Relaxed structures: β-In0.25Ga1.75O3/β-Al1.25In0.25Ga0.5O3 on β-Al0.25Ga1.75O3(−201)

Each layer is strained to the substrate's lattice, and an alloy is one ordered cell. In a superlattice, the layers' middles were held while the interfaces relaxed.

A superlattice of the two layers (Al15Ga27In6O72), relaxed in r2SCAN:
120
Lattice="14.6675 0 0 0 3.023 0 5.8943 0 28.3325" pbc="T T T"
Ga 2.169 1.512 0.02
O 13.034 0 0.943
O 10.745 1.512 0.921
O 3.127 0 1.094
O 8.286 0 1.203
O 5.716 1.512 1.17
O 0.686 1.512 1.271
Al 14.597 0 1.783
Ga 7.408 1.512 1.762
Ga 10.962 1.512 2.767
Al 3.332 0 2.886
O 10.084 0 3.329
O 2.547 1.512 3.389
O 14.843 0 3.581
O 7.254 1.512 3.61
O 12.565 1.512 3.642
O 4.884 0 3.735
In 8.403 0 4.635
Al 13.223 0 4.591
Al 1.144 1.512 4.588
Al 5.565 1.512 4.656
O 14.161 1.512 5.546
O 1.805 0 5.572
O 6.497 0 5.716
O 11.788 0 5.814
O 9.176 1.512 5.811
O 4.155 1.512 5.883
Al 3.387 0 6.395
Ga 10.889 1.512 6.367
Ga 14.398 1.512 7.395
Al 6.748 0 7.506
O 13.526 0 7.961
O 5.977 1.512 8.021
O 3.611 0 8.199
O 10.698 1.512 8.22
O 16.001 1.512 8.267
O 8.309 0 8.352
Al 1.99 0 9.211
Al 4.575 1.512 9.214
In 11.844 0 9.264
Al 8.994 1.512 9.27
O 5.237 0 10.195
O 2.926 1.512 10.173
O 9.937 0 10.342
O 15.22 0 10.435
O 12.617 1.512 10.445
O 7.592 1.512 10.523
Al 6.812 0 11.026
Ga 14.332 1.512 11.012
Ga 3.142 1.512 12.026
Al 10.221 0 12.13
O 16.936 0 12.586
O 9.459 1.512 12.654
O 6.974 0 12.834
O 4.719 1.512 12.928
O 14.171 1.512 12.866
O 11.78 0 12.975
Al 5.351 0 13.885
In 15.308 0 13.935
Ga 7.979 1.512 13.867
Al 12.464 1.512 13.893
O 8.603 0 14.943
O 6.255 1.512 14.863
O 13.384 0 14.952
O 3.933 0 15.118
O 11.101 1.512 15.165
O 16.035 1.512 15.155
Ga 17.749 1.512 15.745
Ga 10.26 0 15.769
Ga 6.545 1.512 16.705
Ga 13.667 0 16.803
O 5.703 0 17.308
O 12.846 1.512 17.428
O 10.461 0 17.634
O 8.13 1.512 17.611
O 17.693 1.512 17.599
O 15.278 0 17.693
In 4.109 0 18.699
Ga 8.74 0 18.659
Ga 11.415 1.512 18.678
Ga 15.92 1.512 18.697
O 9.688 1.512 19.682
O 12.016 0 19.763
O 16.866 0 19.776
O 7.283 0 19.947
O 4.761 1.512 19.96
O 14.487 1.512 19.997
Ga 13.656 0 20.603
Ga 6.456 1.512 20.585
Ga 9.963 1.512 21.522
Ga 17.104 0 21.628
O 9.114 0 22.12
O 16.269 1.512 22.242
O 6.438 1.512 22.433
O 11.548 1.512 22.431
O 13.88 0 22.462
O 18.71 0 22.517
In 7.522 0 23.512
Ga 12.159 0 23.483
Ga 14.837 1.512 23.496
Ga 19.344 1.512 23.527
O 13.109 1.512 24.5
O 5.614 0 24.596
O 15.436 0 24.586
O 10.706 0 24.768
O 8.173 1.512 24.769
O 17.902 1.512 24.801
Ga 17.083 0 25.418
Ga 9.866 1.512 25.381
Ga 13.403 1.512 26.336
Ga 5.821 0 26.451
O 12.555 0 26.939
O 19.646 1.512 27.055
O 9.817 1.512 27.227
O 15.009 1.512 27.221
O 7.426 0 27.343
O 17.367 0 27.272
In 10.909 0 28.283
Ga 15.649 0 28.257
Al 18.287 1.512 28.285
